Relaxed point defects in CdAgGaTe3 (C222)

Each is one defect in a periodic cell, named by the atoms that it adds and removes. Nearby atoms may have rearranged, and its site needn't be the most stable one. Unless it was free, the lattice is the bulk crystal's, which may come from another functional.

One Te vacancy (Ag8Cd8Ga8Te23, charge +2), relaxed in r2SCAN+rVV10:
47
Lattice="3.1433 9.3306 6.4651 3.1433 -9.3306 6.4651 12.5732 0 0" pbc="T T T"
Te 4.852 -1.77 1.553
Te 7.813 1.719 1.615
Te 11.122 -1.582 1.722
Ga 6.346 -3.203 3.205
Ga 12.589 -3.201 3.227
Cd 9.325 0.014 3.227
Ga 6.297 3.116 3.23
Cd 3.574 -0.439 3.581
Ga 12.179 3.596 3.677
Te 4.659 -4.604 4.72
Te 10.968 -4.64 4.724
Te 7.855 4.661 4.701
Te 7.802 -1.71 4.835
Te 14.011 -1.661 4.837
Te 11.037 1.636 4.838
Te 4.74 1.719 4.846
Te 14.204 4.696 4.79
Ag 6.622 -5.864 6.016
Ag 9.465 3.267 6.438
Ag 12.53 -6.032 6.485
Ag 9.276 -3.348 6.506
Ag 15.703 -3.098 6.47
Cd 6.316 0.032 6.463
Ag 15.705 3.205 6.524
Ag 6.297 6.05 6.479
Ag 12.665 6.227 6.535
Cd 12.557 0.009 6.572
Te 10.955 -1.742 8.029
Te 4.769 -1.635 8.107
Te 7.839 1.733 8.071
Te 14.145 1.656 8.115
Te 7.728 -4.831 8.221
Te 14.111 -4.57 8.199
Te 4.727 4.647 8.204
Te 11.076 4.66 8.17
Ga 6.27 -3.151 9.616
Cd 9.402 -0.004 9.606
Ga 12.492 -3.063 9.691
Ga 6.322 3.133 9.679
Ga 12.622 3.126 9.666
Cd 15.731 0.01 9.755
Te 7.898 -1.8 11.2
Te 11.119 1.577 11.181
Te 14.106 -1.713 11.292
Te 17.335 1.779 11.336
Cd 18.588 -0.34 12.512
Cd 12.633 0.009 12.922

One Te vacancy (Ag8Cd8Ga8Te23, charge -2), relaxed in r2SCAN+rVV10:
47
Lattice="3.1433 9.3306 6.4651 3.1433 -9.3306 6.4651 12.5732 0 0" pbc="T T T"
Cd 0.804 0.255 0.47
Te 4.808 -1.799 1.622
Te 11.274 -1.476 1.6
Te 7.806 1.669 1.6
Cd 2.865 0.117 2.585
Ga 12.928 3.229 2.781
Ga 12.567 -3.116 3.237
Ga 6.198 3.077 3.191
Ga 6.293 -3.223 3.279
Cd 9.521 0.07 3.254
Te 4.595 1.542 4.644
Te 11.003 -4.675 4.744
Te 14.173 -1.574 4.663
Te 11.233 1.814 4.651
Te 7.814 4.608 4.656
Te 7.839 -1.673 4.803
Te 14.095 4.79 4.789
Te 4.835 -4.82 4.869
Ag 3.153 -3.167 6.335
Ag 12.682 -6.164 6.391
Cd 6.24 0.044 6.405
Cd 12.53 0.01 6.363
Ag 3.13 3.187 6.371
Ag 9.572 3.227 6.372
Ag 6.258 6.049 6.446
Ag 9.24 -3.376 6.515
Ag 12.63 6.36 6.561
Ag 5.446 -6.825 7.663
Te 10.893 -1.647 8.001
Te 7.792 1.776 8.04
Te 7.575 -4.912 8.144
Te 14.08 -4.531 8.135
Te 4.784 -1.682 8.102
Te 14.119 1.618 8.122
Te 4.68 4.601 8.237
Te 11.089 4.702 8.192
Ga 12.47 -3.102 9.59
Cd 9.431 0.107 9.7
Ga 12.564 3.085 9.722
Ga 6.3 -3.153 9.759
Cd 15.836 0.028 9.794
Ga 6.303 3.155 9.786
Te 14.043 -1.669 11.241
Te 7.855 -1.656 11.271
Te 10.912 1.836 11.41
Te 17.615 1.547 11.482
Cd 12.496 0.016 12.868

One Ga vacancy (Ag8Cd8Ga7Te24, charge -3), relaxed in r2SCAN+rVV10:
47
Lattice="3.1433 9.3306 6.4651 3.1433 -9.3306 6.4651 12.5732 0 0" pbc="T T T"
Cd 0.137 0.046 0.079
Te 11.034 -1.663 1.641
Te 7.832 1.671 1.644
Te 4.776 -1.707 1.65
Te 1.413 1.779 1.728
Cd 3.056 0.068 3.094
Ga 6.29 -3.203 3.229
Ga 12.575 -3.1 3.23
Ga 6.285 3.131 3.231
Cd 9.52 0.076 3.366
Te 14.073 4.547 4.555
Te 11.015 -4.666 4.712
Te 11.168 1.786 4.728
Te 7.855 4.657 4.72
Te 4.702 -4.668 4.776
Te 7.799 -1.704 4.81
Te 14.113 -1.663 4.821
Te 4.743 1.667 4.818
Cd 12.436 0.049 6.381
Ag 9.48 3.109 6.388
Ag 15.666 3.337 6.387
Ag 12.724 6.063 6.371
Ag 6.236 -6.221 6.531
Ag 12.626 -5.986 6.532
Ag 9.435 -3.213 6.472
Cd 6.264 -0.014 6.479
Ag 6.279 6.118 6.456
Ag 15.565 -3.276 6.552
Te 4.776 -1.732 8.11
Te 11.034 -1.657 8.115
Te 7.781 1.729 8.116
Te 14.127 1.659 8.058
Te 11.017 4.662 8.145
Te 7.858 -4.674 8.208
Te 4.699 4.663 8.211
Te 14.219 -4.79 8.374
Ga 12.608 -3.224 9.571
Ga 12.616 3.145 9.635
Cd 9.432 0.041 9.694
Cd 15.718 -0.042 9.698
Ga 6.253 -3.22 9.821
Ga 6.246 3.145 9.754
Te 7.829 -1.656 11.275
Te 14.081 -1.731 11.283
Te 11.083 1.73 11.273
Te 17.31 1.66 11.334
Cd 12.596 -0.01 12.915

One Ga vacancy (Ag8Cd8Ga7Te24, charge -2, atomic moments summing to 0.7 μB), relaxed in r2SCAN+rVV10:
47
Lattice="3.1433 9.3306 6.4651 3.1433 -9.3306 6.4651 12.5732 0 0" pbc="T T T"
Cd 0.118 0.053 0.092
Te 11.029 -1.673 1.636
Te 7.839 1.694 1.643
Te 4.774 -1.696 1.65
Te 1.417 1.79 1.751
Cd 3.062 0.063 3.115
Ga 6.288 -3.192 3.228
Ga 12.574 -3.11 3.228
Ga 6.284 3.147 3.232
Cd 9.509 0.069 3.35
Te 14.074 4.531 4.527
Te 11.014 -4.669 4.72
Te 11.17 1.793 4.698
Te 7.872 4.666 4.709
Te 4.7 -4.675 4.775
Te 7.798 -1.698 4.81
Te 14.111 -1.674 4.826
Te 4.734 1.69 4.819
Cd 12.446 0.054 6.371
Ag 9.472 3.123 6.38
Ag 15.645 3.346 6.39
Ag 12.741 6.035 6.373
Ag 6.249 -6.2 6.534
Ag 12.647 -5.981 6.529
Ag 9.421 -3.219 6.469
Cd 6.239 -0.017 6.472
Ag 6.298 6.111 6.457
Cd 9.478 9.317 6.458
Ag 15.547 -3.297 6.552
Te 4.751 -1.742 8.103
Te 11.031 -1.66 8.098
Te 7.79 1.701 8.097
Te 14.111 1.664 8.065
Te 11.018 4.65 8.144
Te 7.844 -4.661 8.218
Te 4.704 4.659 8.202
Te 14.222 -4.808 8.397
Ga 12.618 -3.199 9.57
Cd 9.434 0.028 9.696
Cd 15.716 -0.028 9.698
Ga 6.26 3.139 9.732
Ga 12.605 3.14 9.656
Ga 6.248 -3.19 9.823
Te 7.833 -1.655 11.3
Te 14.106 -1.744 11.293
Te 11.075 1.705 11.294
Te 17.323 1.666 11.325

One interstitial Te atom (Ag8Cd8Ga8Te25, charge -2), relaxed in r2SCAN+rVV10:
49
Lattice="3.1433 9.3306 6.4651 3.1433 -9.3306 6.4651 12.5732 0 0" pbc="T T T"
Cd 0.136 0.042 0.045
Te 8.136 1.585 1.395
Te 11.179 -1.655 1.707
Te 4.704 -1.469 1.656
Te 1.502 1.861 1.697
Ga 6.601 3.105 2.845
Ga 6.015 -3.054 3.317
Cd 9.446 -0.068 3.256
Cd 3.128 0.187 3.328
Ga 12.453 3.157 3.296
Ga 12.614 -3.121 3.394
Te 4.51 -4.74 4.502
Te 5.055 1.931 4.48
Te 7.915 4.647 4.592
Te 10.92 -4.554 4.822
Te 7.773 -1.706 4.778
Te 10.971 1.671 4.881
Te 14.066 4.518 4.909
Te 14.135 -1.552 4.979
Cd 6.345 0.036 6.322
Cd 9.382 -9.185 6.366
Ag 12.714 -5.924 6.35
Ag 3.412 -3.156 6.44
Ag 9.572 -2.901 6.531
Ag 3.3 3.282 6.462
Ag 9.433 3.342 6.49
Ag 6.51 6.078 6.514
Ag 6.008 -5.552 6.621
Ag 12.608 6.17 6.61
Cd 12.744 0.323 6.667
Te 3.752 0.669 7.369
Te 8.103 -4.606 8.132
Te 7.82 1.675 8.074
Te 14.231 -4.531 8.173
Te 11.141 -1.447 8.219
Te 5.294 -2.17 8.261
Te 4.776 4.749 8.277
Te 10.798 4.904 8.279
Te 13.75 2.141 8.506
Ga 5.36 2.226 8.885
Ga 12.593 -3.107 9.668
Cd 9.327 0.015 9.833
Cd 16.123 -0.66 9.89
Ga 12.08 3.327 9.94
Ga 6.505 -3.581 9.966
Te 17.265 1.528 11.323
Te 7.868 -1.812 11.434
Te 14.048 -1.727 11.365
Te 10.667 1.814 11.598

One interstitial Te atom (Ag8Cd8Ga8Te25, charge -1, atomic moments summing to 0.6 μB), relaxed in r2SCAN+rVV10:
49
Lattice="3.1433 9.3306 6.4651 3.1433 -9.3306 6.4651 12.5732 0 0" pbc="T T T"
Cd 6.247 0.032 0.042
Cd 0.213 -0.045 0.096
Te 8.004 1.617 1.52
Te 11.149 -1.72 1.662
Te 1.579 1.804 1.687
Te 4.71 -1.56 1.755
Ga 6.464 3.05 3.064
Cd 9.432 -0.112 3.209
Ga 12.518 3.177 3.228
Ga 12.599 -3.15 3.326
Cd 3.057 0.068 3.338
Ga 6.037 -3.114 3.467
Te 4.509 -4.788 4.637
Te 7.895 4.62 4.64
Te 14.132 4.747 4.647
Te 4.949 1.729 4.685
Te 11.006 -4.634 4.814
Te 7.848 -1.731 4.845
Te 10.936 1.706 4.754
Te 14.096 -1.656 4.968
Ag 3.559 3.632 6.139
Cd 6.457 0.033 6.438
Ag 12.679 -5.987 6.494
Ag 6.209 -5.852 6.454
Ag 3.427 -3.113 6.459
Cd 12.628 0.232 6.477
Ag 9.465 3.303 6.501
Ag 6.521 6.113 6.492
Ag 9.619 -3.012 6.558
Ag 12.619 5.982 6.668
Te 13.485 2.684 7.66
Te 15.906 0.943 7.789
Te 8.095 -4.714 8.096
Te 14.25 -4.511 8.158
Te 5.11 -1.803 8.187
Te 11.178 -1.47 8.197
Te 7.761 1.779 8.167
Te 4.826 4.766 8.289
Te 10.773 4.831 8.386
Ga 5.303 2.28 9.059
Ga 6.546 -3.323 9.679
Ga 12.584 -3.156 9.675
Cd 9.349 0.045 9.754
Ga 12.35 3.314 9.878
Cd 15.963 -0.575 10.166
Te 7.93 -1.776 11.357
Te 10.959 1.719 11.406
Te 13.982 -1.889 11.506
Te 17.31 1.524 11.506

One interstitial Ag atom (Ag9Cd8Ga8Te24, charge +1), relaxed in r2SCAN+rVV10:
49
Lattice="3.1433 9.3306 6.4651 3.1433 -9.3306 6.4651 12.5732 0 0" pbc="T T T"
Cd 6.272 0.001 0.01
Te 4.734 -1.7 1.609
Te 7.816 1.687 1.617
Te 11.088 -1.646 1.675
Te 1.514 1.665 1.664
Ga 6.27 -3.128 3.211
Ga 12.591 -3.13 3.25
Cd 3.139 -0.03 3.232
Cd 9.428 0.019 3.233
Ga 6.292 3.122 3.22
Ga 12.567 3.124 3.241
Te 4.726 -4.682 4.697
Te 11.036 -4.662 4.743
Te 7.831 4.646 4.739
Te 14.121 4.69 4.709
Te 7.771 -1.65 4.791
Te 4.775 1.66 4.796
Te 11.043 1.689 4.845
Te 14.12 -1.703 4.856
Ag 9.318 -3.275 6.335
Ag 3.252 3.322 6.332
Ag 3.182 -3.244 6.447
Ag 9.419 3.222 6.449
Ag 12.59 -6.11 6.478
Cd 6.276 0.006 6.484
Cd 12.582 0.001 6.454
Ag 6.25 6.085 6.478
Ag 6.184 -6.006 6.586
Ag 12.69 6.063 6.589
Te 11.006 -1.781 8.059
Te 4.754 -1.696 8.095
Te 7.817 1.688 8.093
Te 14.152 1.786 8.064
Te 14.172 -4.681 8.188
Te 7.883 -4.64 8.219
Te 4.703 4.647 8.229
Te 10.972 4.674 8.185
Ga 12.573 -3.241 9.697
Ga 6.287 -3.131 9.696
Cd 9.392 -0.008 9.693
Ag 12.58 -0.005 9.695
Cd 15.752 -0.01 9.702
Ga 6.286 3.118 9.697
Ga 12.574 3.229 9.696
Te 14.136 -1.783 11.339
Te 7.818 -1.698 11.3
Te 17.33 1.685 11.3
Te 10.994 1.787 11.325
Cd 6.299 0.006 12.912

One interstitial Ga atom (Ag8Cd8Ga9Te24, charge +3), relaxed in r2SCAN+rVV10:
49
Lattice="3.1433 9.3306 6.4651 3.1433 -9.3306 6.4651 12.5732 0 0" pbc="T T T"
Cd 12.467 0.019 0.186
Te 10.921 -1.778 1.592
Te 1.515 1.705 1.626
Te 4.805 -1.609 1.668
Te 7.867 1.704 1.65
Ga 6.288 -3.092 3.243
Ga 12.554 -3.081 3.196
Cd 3.126 0.013 3.22
Cd 9.42 -0.035 3.222
Ga 6.278 3.109 3.199
Ga 12.558 3.111 3.236
Te 11.099 -4.736 4.654
Te 7.739 4.735 4.691
Te 4.742 -4.577 4.785
Te 7.914 -1.783 4.849
Te 14.025 -1.603 4.784
Te 4.734 1.713 4.806
Te 10.983 1.699 4.789
Te 14.099 4.617 4.762
Cd 6.335 -0.007 6.231
Ag 15.592 -3.172 6.349
Ag 9.439 3.366 6.308
Ag 9.546 -3.36 6.419
Cd 12.496 0.043 6.445
Cd 9.492 -9.3 6.484
Ag 6.248 -6.117 6.459
Ag 3.174 3.237 6.453
Ag 12.444 5.951 6.505
Ag 6.368 6.221 6.507
Ag 12.551 -5.957 6.59
Te 11.058 -1.744 8.045
Te 14.05 1.74 8.022
Te 7.881 -4.709 8.141
Te 4.683 4.787 8.11
Te 14.233 -4.589 8.223
Te 4.8 -1.64 8.153
Te 7.78 1.691 8.187
Te 10.885 4.578 8.259
Ga 6.277 -3.365 9.688
Ga 12.557 -3.154 9.693
Ga 6.261 0.041 9.664
Cd 9.709 0.004 9.706
Cd 15.388 -0.033 9.66
Ga 12.569 3.125 9.694
Ga 6.274 3.431 9.675
Te 7.73 -1.618 11.206
Te 17.327 1.693 11.154
Te 14.062 -1.763 11.35
Te 11.093 1.73 11.358

Te in place of one Ag atom (Ag7Cd8Ga8Te25, charge +3), loosely relaxed in r2SCAN+rVV10:
48
Lattice="3.1433 9.3306 6.4651 3.1433 -9.3306 6.4651 12.5732 0 0" pbc="T T T"
Te 4.771 -1.677 1.575
Te 11.027 -1.702 1.642
Te 1.519 1.646 1.621
Te 7.846 1.716 1.631
Ga 6.379 -3.018 3.126
Ga 12.49 -3.254 3.165
Cd 3.263 0.044 3.169
Cd 9.43 0.014 3.218
Ga 6.308 3.148 3.211
Ga 12.676 3.067 3.295
Te 4.843 -4.753 4.558
Te 10.982 -4.681 4.745
Te 13.974 -1.589 4.727
Te 7.874 4.639 4.74
Te 14.132 4.68 4.75
Te 7.851 -1.693 4.819
Te 4.748 1.742 4.809
Te 11.068 1.666 4.83
Cd 6.325 0.054 6.323
Ag 12.592 -6.113 6.415
Ag 6.294 6.112 6.439
Cd 9.428 -9.247 6.461
Ag 6.258 -6.113 6.505
Te 15.714 -3.261 6.479
Ag 9.424 -3.235 6.456
Ag 3.147 3.248 6.454
Ag 9.425 3.167 6.46
Ag 12.559 6.109 6.483
Cd 3.142 9.27 6.46
Cd 12.531 0.06 6.604
Te 11 -1.694 8.097
Te 7.784 1.665 8.095
Te 14.115 1.748 8.109
Te 7.873 -4.682 8.175
Te 4.887 -1.576 8.211
Te 10.978 4.64 8.18
Te 4.726 4.678 8.172
Te 14.01 -4.749 8.358
Ga 6.184 3.069 9.631
Cd 9.432 0.018 9.701
Ga 12.549 3.148 9.708
Ga 6.371 -3.253 9.756
Ga 12.467 -3.014 9.799
Cd 15.592 0.054 9.761
Te 7.833 -1.701 11.277
Te 14.083 -1.678 11.344
Te 11.013 1.718 11.292
Te 17.338 1.651 11.307

Te in place of one Ag atom (Ag7Cd8Ga8Te25, charge +1), loosely relaxed in r2SCAN+rVV10:
48
Lattice="3.1433 9.3306 6.4651 3.1433 -9.3306 6.4651 12.5732 0 0" pbc="T T T"
Te 4.883 -1.666 1.535
Te 1.591 1.716 1.545
Te 11.043 -1.682 1.564
Te 7.889 1.738 1.627
Ga 6.354 -3.217 3.102
Ga 12.522 -3.248 3.085
Cd 3.23 -0.026 3.066
Cd 9.45 -0.027 3.211
Ga 6.296 3.107 3.221
Ga 12.732 2.982 3.326
Te 4.616 -4.46 4.575
Te 14.025 -1.669 4.57
Te 10.963 -4.66 4.665
Te 7.851 -1.768 4.751
Te 4.742 1.63 4.768
Te 11.073 1.632 4.846
Te 7.753 4.615 4.838
Te 14.166 4.649 4.76
Ag 6.146 -5.936 6.265
Cd 6.319 -0.068 6.303
Cd 9.458 -9.198 6.417
Ag 12.596 -5.998 6.412
Ag 3.135 3.123 6.425
Ag 12.569 6.145 6.418
Ag 9.406 -3.258 6.482
Cd 12.605 -0.119 6.458
Ag 9.391 3.123 6.461
Ag 6.261 6.167 6.561
Te 15.282 -2.726 7.206
Te 11.043 -1.755 8.108
Te 7.784 1.58 8.067
Te 14.078 1.638 8.076
Te 4.698 4.581 8.122
Te 11.042 4.604 8.08
Te 7.846 -4.764 8.156
Te 4.985 -1.509 8.427
Te 13.987 -4.811 8.518
Ga 12.556 3.12 9.643
Ga 6.363 3.166 9.63
Cd 9.475 -0.01 9.679
Ga 6.446 -3.284 9.788
Cd 15.665 0.175 9.85
Ga 12.416 -3.112 9.887
Te 7.868 -1.685 11.309
Te 14.087 -1.654 11.303
Te 10.998 1.757 11.269
Te 17.415 1.809 11.332
Cd 6.296 0.007 12.901

Te in place of one Ag atom (Ag7Cd8Ga8Te25, charge +2, atomic moments summing to 0.7 μB), relaxed in r2SCAN+rVV10:
48
Lattice="3.1433 9.3306 6.4651 3.1433 -9.3306 6.4651 12.5732 0 0" pbc="T T T"
Te 10.997 -1.666 1.61
Te 4.776 -1.591 1.584
Te 1.487 1.646 1.633
Te 7.852 1.755 1.632
Ga 6.379 -3.034 3.036
Ga 12.54 -3.094 3.199
Cd 9.421 0.025 3.227
Ga 6.265 3.148 3.211
Cd 3.06 -0.075 3.254
Ga 12.592 3.038 3.311
Te 4.853 -4.763 4.376
Te 10.986 -4.635 4.681
Te 7.856 4.62 4.747
Te 14.117 4.676 4.712
Te 7.844 -1.744 4.785
Te 4.684 1.704 4.756
Te 14.177 -1.884 4.856
Te 11.064 1.61 4.887
Cd 6.291 0.02 6.24
Cd 9.42 -9.191 6.449
Ag 12.573 -6.047 6.408
Cd 12.68 -0.122 6.401
Ag 15.682 3.219 6.422
Ag 12.568 6.143 6.423
Ag 6.148 -6.009 6.501
Ag 9.481 -3.213 6.479
Ag 9.383 3.123 6.475
Ag 6.369 6.098 6.509
Te 3.761 -3.736 7.035
Te 11.005 -1.614 8.105
Te 7.712 1.615 8.067
Te 14.024 1.727 8.051
Te 11.003 4.647 8.086
Te 4.636 4.714 8.113
Te 7.863 -4.645 8.173
Te 4.911 -1.498 8.311
Te 14.006 -4.722 8.381
Ga 6.139 3.134 9.542
Cd 9.405 0.063 9.727
Ga 12.533 3.192 9.672
Ga 6.405 -3.191 9.81
Ga 12.417 -3.001 9.8
Cd 15.522 0.159 9.773
Te 14.054 -1.643 11.324
Te 17.33 1.719 11.278
Te 10.985 1.793 11.308
Te 7.887 -1.691 11.353
Cd 18.828 -0.023 12.897

Te in place of one Ga atom (Ag8Cd8Ga7Te25, charge +1), relaxed in r2SCAN+rVV10:
48
Lattice="3.1433 9.3306 6.4651 3.1433 -9.3306 6.4651 12.5732 0 0" pbc="T T T"
Te 1.829 1.549 1.387
Te 4.813 -1.714 1.611
Te 7.816 1.693 1.628
Te 11.087 -1.625 1.652
Ga 6.285 -3.168 3.229
Ga 12.579 -3.132 3.23
Cd 3.243 -0.069 3.243
Cd 9.323 -0.082 3.21
Te 12.575 2.974 3.239
Ga 6.288 3.116 3.232
Te 4.699 -4.661 4.718
Te 10.969 -4.621 4.697
Te 7.86 4.625 4.732
Te 7.759 -1.721 4.85
Te 14.064 -1.623 4.81
Te 4.758 1.694 4.833
Te 14.276 4.808 4.864
Te 10.742 1.533 5.066
Ag 6.432 -6.043 6.287
Ag 12.501 -6.077 6.422
Ag 3.153 -3.136 6.382
Ag 6.324 6.119 6.45
Ag 9.402 -3.211 6.469
Cd 6.253 -0.008 6.47
Cd 12.558 -0.02 6.541
Ag 3.217 3.249 6.51
Ag 12.572 6.194 6.539
Ag 9.3 3.273 6.638
Te 14.029 -4.525 8.059
Te 4.757 -1.714 8.114
Te 11.013 -1.712 8.124
Te 14.145 1.688 8.076
Te 7.868 -4.696 8.197
Te 7.741 1.65 8.172
Te 4.756 4.709 8.224
Te 11.018 4.676 8.204
Ga 12.62 3.144 9.65
Ga 6.356 -3.12 9.658
Ga 12.516 -3.13 9.737
Cd 9.432 0.006 9.699
Cd 15.717 -0.019 9.693
Ga 6.241 3.139 9.739
Te 11.123 1.656 11.219
Te 7.848 -1.702 11.283
Te 14.109 -1.714 11.279
Te 17.283 1.691 11.313
Cd 6.293 -0.008 12.856
Cd 12.609 -0.007 12.916

Ag in place of one Te atom (Ag9Cd8Ga8Te23, charge +1), relaxed in r2SCAN+rVV10:
48
Lattice="3.1433 9.3306 6.4651 3.1433 -9.3306 6.4651 12.5732 0 0" pbc="T T T"
Cd 0.549 0.373 0.451
Te 4.706 -1.712 1.551
Te 11.252 -1.53 1.595
Te 7.83 1.69 1.602
Ag 2.034 2.326 1.793
Cd 2.985 -0.025 3.051
Ga 12.544 -3.167 3.233
Ga 6.254 -3.108 3.203
Cd 9.452 -0.027 3.203
Ga 6.247 3.034 3.228
Ga 12.586 3.105 3.209
Te 10.952 -4.68 4.726
Te 4.625 -4.589 4.714
Te 7.808 4.587 4.711
Te 7.811 -1.697 4.806
Te 14.06 -1.667 4.795
Te 4.639 1.602 4.757
Te 11.068 1.68 4.816
Te 14.064 4.684 4.773
Ag 6.531 -5.931 6.061
Ag 12.625 -6.167 6.318
Cd 6.261 0.001 6.428
Ag 15.666 3.196 6.431
Ag 6.231 6.012 6.446
Ag 9.203 -3.414 6.493
Ag 15.623 -3.172 6.535
Cd 12.488 -0.069 6.515
Ag 9.445 3.236 6.467
Cd 9.461 9.306 6.468
Ag 12.643 6.295 6.557
Te 10.944 -1.855 8.057
Te 4.746 -1.67 8.115
Te 14.107 1.614 8.099
Te 7.807 1.681 8.081
Te 14.112 -4.745 8.191
Te 4.672 4.586 8.227
Te 11.025 4.728 8.156
Te 7.626 -4.811 8.302
Cd 9.353 -0.113 9.641
Ga 12.587 3.142 9.626
Ga 12.531 -3.206 9.696
Ga 6.266 3.087 9.725
Ga 6.203 -3.067 9.809
Cd 15.776 0.023 9.787
Te 11.088 1.569 11.17
Te 14.08 -1.728 11.262
Te 7.791 -1.643 11.41
Te 17.546 1.564 11.441

Ag in place of one Te atom (Ag9Cd8Ga8Te23, charge +3), loosely relaxed in r2SCAN+rVV10:
48
Lattice="3.1433 9.3306 6.4651 3.1433 -9.3306 6.4651 12.5732 0 0" pbc="T T T"
Te 4.884 -1.738 1.539
Te 7.857 1.713 1.58
Te 11.203 -1.555 1.711
Ga 12.642 -3.272 3.204
Ga 6.372 -3.155 3.21
Ga 6.323 3.092 3.194
Cd 9.304 0.058 3.283
Ag 12.438 0.461 3.336
Ga 12.357 3.353 3.448
Cd 3.657 -0.376 3.564
Te 7.893 4.662 4.637
Te 10.986 -4.649 4.708
Te 4.634 -4.537 4.685
Te 14.146 4.71 4.74
Te 13.988 -1.554 4.756
Te 7.843 -1.71 4.861
Te 4.795 1.75 4.875
Te 10.798 1.92 5.012
Ag 6.571 -5.84 5.969
Ag 3.129 -3.005 6.426
Ag 15.669 3.264 6.447
Ag 12.566 -6.009 6.464
Ag 9.274 -3.4 6.515
Cd 6.351 0.037 6.468
Ag 6.388 6.006 6.496
Ag 12.666 6.312 6.47
Cd 12.404 0.089 6.581
Ag 9.189 3.555 6.768
Te 11.016 -1.839 8.009
Te 14.155 1.652 8.038
Te 14.212 -4.612 8.121
Te 4.813 -1.632 8.098
Te 7.722 -4.895 8.198
Te 7.867 1.651 8.166
Te 4.764 4.596 8.166
Te 11.167 4.758 8.182
Ga 6.287 -3.201 9.594
Cd 9.487 -0.124 9.637
Ga 12.665 3.111 9.628
Ga 12.62 -3.123 9.661
Cd 15.753 0.021 9.688
Ga 6.329 3.118 9.7
Te 11.109 1.616 11.142
Te 7.929 -1.89 11.208
Te 14.119 -1.663 11.247
Te 17.327 1.76 11.325
Cd 6.093 -0.321 12.436
Cd 12.625 0.054 12.877

Ag in place of one Te atom (Ag9Cd8Ga8Te23, charge -1), relaxed in r2SCAN+rVV10:
48
Lattice="3.1433 9.3306 6.4651 3.1433 -9.3306 6.4651 12.5732 0 0" pbc="T T T"
Te 11.133 -1.743 1.479
Te 4.788 -1.69 1.631
Te 7.793 1.654 1.592
Te 1.413 1.826 1.773
Cd 9.357 -0.19 3.066
Cd 3.088 0.047 3.116
Ga 6.274 3.194 3.134
Ga 12.62 -3.119 3.196
Ga 6.225 -3.202 3.255
Ga 12.466 3.184 3.718
Te 11.031 -4.607 4.689
Te 4.698 1.766 4.735
Te 7.868 4.648 4.688
Ag 14.154 4.683 4.686
Te 4.691 -4.719 4.779
Te 7.729 -1.702 4.795
Te 14.179 -1.71 4.799
Te 10.793 1.418 4.837
Ag 9.427 -3.158 6.42
Cd 12.56 -0.054 6.379
Cd 6.172 0.037 6.422
Ag 9.382 3.156 6.427
Ag 6.325 6.145 6.418
Cd 3.269 -9.209 6.461
Ag 12.545 -6.086 6.458
Ag 3.18 3.188 6.512
Ag 12.507 6.085 6.493
Ag 6.317 -6.124 6.569
Ag 15.728 -3.213 6.578
Te 14.04 1.694 8.043
Te 4.887 -1.734 8.148
Te 11.083 -1.69 8.095
Te 7.747 1.686 8.092
Te 14.167 -4.779 8.243
Te 7.874 -4.548 8.222
Te 10.944 4.611 8.183
Te 4.759 4.692 8.175
Ga 12.599 -3.222 9.613
Cd 15.777 -0.014 9.559
Cd 9.563 0.14 9.626
Ga 6.261 3.126 9.718
Ga 12.597 3.189 9.686
Ga 6.365 -3.157 10.089
Te 14.19 -1.761 11.191
Te 8.036 -1.457 11.309
Te 11.128 1.745 11.33
Te 17.285 1.675 11.274
Cd 12.643 -0.093 12.85

Ag in place of one Te atom (Ag9Cd8Ga8Te23, charge -3), relaxed in r2SCAN+rVV10:
48
Lattice="3.1433 9.3306 6.4651 3.1433 -9.3306 6.4651 12.5732 0 0" pbc="T T T"
Te 4.765 -1.673 1.632
Te 7.825 1.664 1.639
Te 11.294 -1.399 1.653
Ag 13.162 0.576 1.891
Ga 12.799 2.995 2.963
Cd 3.036 0.108 3.07
Ga 6.258 -3.227 3.158
Ga 12.552 -3.052 3.295
Cd 9.443 -0.013 3.305
Ga 6.256 3.064 3.262
Te 4.827 -4.883 4.713
Te 10.999 -4.676 4.727
Te 7.784 -1.753 4.806
Te 11.067 1.711 4.841
Te 7.786 4.646 4.753
Te 14.052 4.699 4.777
Te 14.18 -1.729 4.911
Te 4.76 1.613 4.893
Cd 4.545 -7.952 5.813
Ag 6.228 6.3 6.33
Cd 9.321 -9.238 6.399
Ag 12.67 -6.116 6.425
Ag 3.209 -3.435 6.406
Ag 15.698 3.26 6.448
Ag 9.246 -3.4 6.512
Cd 6.32 -0.057 6.517
Cd 12.462 -0.092 6.45
Ag 9.488 3.254 6.5
Ag 12.704 6.384 6.52
Te 14.115 1.596 8.04
Ag 5.647 -6.905 8.115
Te 4.78 -1.808 8.078
Te 10.83 -1.711 8.108
Te 7.765 1.749 8.106
Te 11.155 4.73 8.141
Te 7.631 -4.993 8.165
Te 4.665 4.803 8.159
Te 14.109 -4.656 8.276
Ga 12.486 -3.143 9.66
Cd 15.775 -0.057 9.664
Ga 12.626 3.081 9.652
Ga 6.153 3.225 9.661
Ga 6.311 -3.251 9.756
Cd 9.355 0.036 9.789
Te 7.576 -1.575 11.308
Te 14.034 -1.635 11.279
Te 17.392 1.615 11.264
Te 10.963 1.882 11.304
